Relaxed structures: Sn(100) on TaN-ended Ta2N(10−11) (ε-Fe2N structure)

The metal film is strained to fit the substrate, and the learned potential PET-MAD placed it. DFT then relaxed the substrate's upper half and the film's two nearest planes, with the rest of the film rigid.

The strained film alone (64 Sn atoms), relaxed in r2SCAN+rVV10:
64
Lattice="-3.8615 -9.8264 0 12.5026 -4.9132 0 0 0 31.4414" pbc="T T F"
Sn -0.212 -3.431 16.508
Sn -1.858 -8.147 16.594
Sn 5.758 -2.64 16.645
Sn 3.527 -7.724 16.793
Sn 8.576 -4.062 16.813
Sn 7.257 -12.043 16.911
Sn 6.929 -8.774 16.876
Sn 9.468 -6.94 16.913
Sn 4.427 -10.637 16.992
Sn 9.765 -10.161 17.005
Sn 1.006 -9.533 16.964
Sn 0.638 -6.328 17.006
Sn 6.003 -5.851 17.007
Sn 12.04 -5.139 17.017
Sn 3.16 -4.497 16.967
Sn 2.364 -1.55 17.018
Sn -0.193 -3.419 19.531
Sn -1.869 -8.171 19.628
Sn 5.721 -2.645 19.643
Sn 6.913 -8.793 19.82
Sn 3.524 -7.708 19.768
Sn 8.581 -4.028 19.78
Sn 7.263 -12.011 19.853
Sn 4.382 -10.638 19.918
Sn 9.787 -10.165 19.934
Sn 0.981 -9.557 19.903
Sn 9.463 -6.948 19.863
Sn 0.662 -6.326 19.927
Sn 6.058 -5.869 19.927
Sn 11.983 -5.11 19.939
Sn 3.197 -4.486 19.896
Sn 2.315 -1.572 19.931
Sn 7.701 -11.704 22.84
Sn 3.943 -10.937 22.84
Sn 10.229 -9.862 22.84
Sn 1.45 -9.248 22.84
Sn 6.471 -9.094 22.84
Sn -2.308 -8.48 22.84
Sn 3.978 -7.405 22.84
Sn 8.999 -7.252 22.84
Sn 0.22 -6.637 22.84
Sn 6.506 -5.563 22.84
Sn 11.528 -5.409 22.84
Sn 2.748 -4.795 22.84
Sn 9.034 -3.72 22.84
Sn 0.255 -3.106 22.84
Sn 5.276 -2.953 22.84
Sn 2.783 -1.264 22.84
Sn 7.069 -12.165 25.773
Sn 4.575 -10.476 25.773
Sn 9.597 -10.322 25.773
Sn 0.818 -9.708 25.773
Sn 7.103 -8.633 25.773
Sn -1.676 -8.019 25.773
Sn 3.346 -7.866 25.773
Sn 9.631 -6.791 25.773
Sn 0.852 -6.177 25.773
Sn 5.874 -6.023 25.773
Sn 12.16 -4.949 25.773
Sn 3.38 -4.334 25.773
Sn 8.402 -4.181 25.773
Sn -0.377 -3.567 25.773
Sn 5.908 -2.492 25.773
Sn 2.151 -1.724 25.773

The substrate's slab alone (36 N and 72 Ta atoms), relaxed in r2SCAN+rVV10:
108
Lattice="-3.8615 -9.8264 0 12.5026 -4.9132 0 0 0 31.4414" pbc="T T F"
Ta 8.432 -13.109 5.5
Ta 3.146 -8.196 5.5
Ta 10.363 -8.196 5.5
Ta 5.077 -3.283 5.5
Ta 5.811 -12.616 5.998
Ta 0.526 -7.703 5.998
Ta 7.742 -7.703 5.998
Ta 2.456 -2.789 5.998
Ta 3.503 -10.792 6.497
Ta -1.783 -5.879 6.497
Ta 5.434 -5.879 6.497
Ta 0.148 -0.966 6.497
N -1.655 -10.675 6.634
N 5.561 -10.675 6.634
N 0.276 -5.761 6.634
N 7.492 -5.761 6.634
Ta 0.439 -10.612 6.986
Ta 7.656 -10.612 6.986
Ta 2.37 -5.699 6.986
Ta 9.586 -5.699 6.986
N 1.936 -12.081 7.172
N 9.152 -12.081 7.172
N 3.866 -7.167 7.172
N 11.083 -7.167 7.172
Ta -1.898 -8.73 7.468
Ta 5.319 -8.73 7.468
Ta 0.033 -3.817 7.468
Ta 7.249 -3.817 7.468
N 0.245 -8.614 7.834
N 7.462 -8.614 7.834
N 2.176 -3.701 7.834
N 9.393 -3.701 7.834
Ta 7.679 -13.416 8.128
Ta 2.393 -8.503 8.128
Ta 9.61 -8.503 8.128
Ta 4.324 -3.59 8.128
Ta 5.338 -11.567 8.697
Ta 0.053 -6.654 8.697
Ta 7.269 -6.654 8.697
Ta 1.983 -1.741 8.697
Ta 2.388 -11.347 9.16
Ta 9.604 -11.347 9.16
Ta 4.319 -6.433 9.16
Ta 11.535 -6.433 9.16
Ta 0.046 -9.472 9.782
Ta 7.263 -9.472 9.782
Ta 1.977 -4.559 9.782
Ta 9.194 -4.559 9.782
N 2.184 -9.366 10.05
N 9.401 -9.366 10.05
N 4.115 -4.453 10.05
N 11.331 -4.453 10.05
Ta -2.88 -9.257 10.294
Ta 4.337 -9.257 10.294
Ta -0.949 -4.343 10.294
Ta 6.267 -4.343 10.294
N 5.805 -10.789 10.628
N 0.52 -5.876 10.628
N 7.736 -5.876 10.628
N 2.45 -0.962 10.628
Ta 7.256 -12.321 10.945
Ta 1.97 -7.408 10.945
Ta 9.187 -7.408 10.945
Ta 3.901 -2.495 10.945
N 9.385 -12.244 11.16
N 4.099 -7.331 11.16
N 11.316 -7.331 11.16
N 6.03 -2.417 11.16
Ta 4.303 -12.097 11.403
Ta -0.983 -7.184 11.403
Ta 6.234 -7.184 11.403
Ta 0.948 -2.27 11.403
Ta 2.021 -10.284 11.959
Ta 9.238 -10.284 11.959
Ta 3.952 -5.371 11.959
Ta 11.168 -5.371 11.959
Ta -1.093 -9.999 12.601
Ta 6.124 -9.999 12.601
Ta 0.838 -5.086 12.601
Ta 8.054 -5.086 12.601
Ta 9.177 -13.092 13.154
Ta 3.891 -8.179 13.154
Ta 11.107 -8.179 13.154
Ta 5.822 -3.266 13.154
N -1.192 -8.066 13.431
N 6.024 -8.066 13.431
N 0.738 -3.153 13.431
N 7.955 -3.153 13.431
Ta 6.228 -12.977 13.544
Ta 0.942 -8.064 13.544
Ta 8.159 -8.064 13.544
Ta 2.873 -3.151 13.544
N 2.496 -9.534 14.004
N 9.712 -9.534 14.004
N 4.426 -4.621 14.004
N 11.643 -4.621 14.004
Ta 3.989 -11.055 14.09
Ta -1.297 -6.142 14.09
Ta 5.92 -6.142 14.09
Ta 0.634 -1.229 14.09
Ta 0.866 -10.842 14.405
Ta 8.083 -10.842 14.405
Ta 2.797 -5.928 14.405
Ta 10.013 -5.928 14.405
N 6.04 -11.159 14.551
N 0.754 -6.246 14.551
N 7.971 -6.246 14.551
N 2.685 -1.332 14.551

The strained film alone (64 Sn atoms), relaxed in r2SCAN+rVV10:
64
Lattice="-3.8615 -9.8264 0 12.5026 -4.9132 0 0 0 31.4414" pbc="T T F"
Sn 6.588 -11.951 16.632
Sn 3.21 -10.818 16.633
Sn 9.116 -10.108 16.632
Sn 0.337 -9.494 16.632
Sn 5.739 -8.975 16.633
Sn -3.041 -8.361 16.633
Sn 2.865 -7.652 16.632
Sn 8.267 -7.133 16.633
Sn -0.513 -6.519 16.633
Sn 5.393 -5.809 16.632
Sn 10.795 -5.291 16.633
Sn 2.016 -4.676 16.633
Sn 7.921 -3.967 16.632
Sn -0.858 -3.353 16.632
Sn 4.544 -2.834 16.633
Sn 1.67 -1.51 16.632
Sn 6.368 -12.036 19.569
Sn 3.434 -10.73 19.569
Sn 8.897 -10.194 19.569
Sn 0.117 -9.579 19.569
Sn 5.963 -8.888 19.569
Sn -2.817 -8.274 19.569
Sn 2.645 -7.737 19.569
Sn 8.491 -7.045 19.569
Sn -0.289 -6.431 19.569
Sn 5.173 -5.894 19.569
Sn 11.019 -5.203 19.569
Sn 2.24 -4.589 19.569
Sn 7.702 -4.052 19.569
Sn -1.078 -3.438 19.569
Sn 4.768 -2.746 19.569
Sn 1.45 -1.595 19.569
Sn 6.776 -11.771 22.561
Sn 3.018 -11.003 22.561
Sn 9.304 -9.928 22.561
Sn 0.525 -9.314 22.561
Sn 5.546 -9.16 22.561
Sn -3.233 -8.546 22.561
Sn 3.053 -7.471 22.561
Sn 8.075 -7.318 22.561
Sn -0.705 -6.704 22.561
Sn 5.581 -5.629 22.561
Sn 10.603 -5.476 22.561
Sn 1.823 -4.861 22.561
Sn 8.109 -3.787 22.561
Sn -0.67 -3.172 22.561
Sn 4.351 -3.019 22.561
Sn 1.858 -1.33 22.561
Sn 6.144 -12.231 25.495
Sn 3.65 -10.542 25.495
Sn 8.672 -10.389 25.495
Sn -0.108 -9.775 25.495
Sn 6.178 -8.7 25.495
Sn -2.601 -8.086 25.495
Sn 2.421 -7.932 25.495
Sn 8.707 -6.857 25.495
Sn -0.073 -6.243 25.495
Sn 4.949 -6.09 25.495
Sn 11.235 -5.015 25.495
Sn 2.455 -4.401 25.495
Sn 7.477 -4.247 25.495
Sn -1.302 -3.633 25.495
Sn 4.983 -2.558 25.495
Sn 1.226 -1.791 25.495
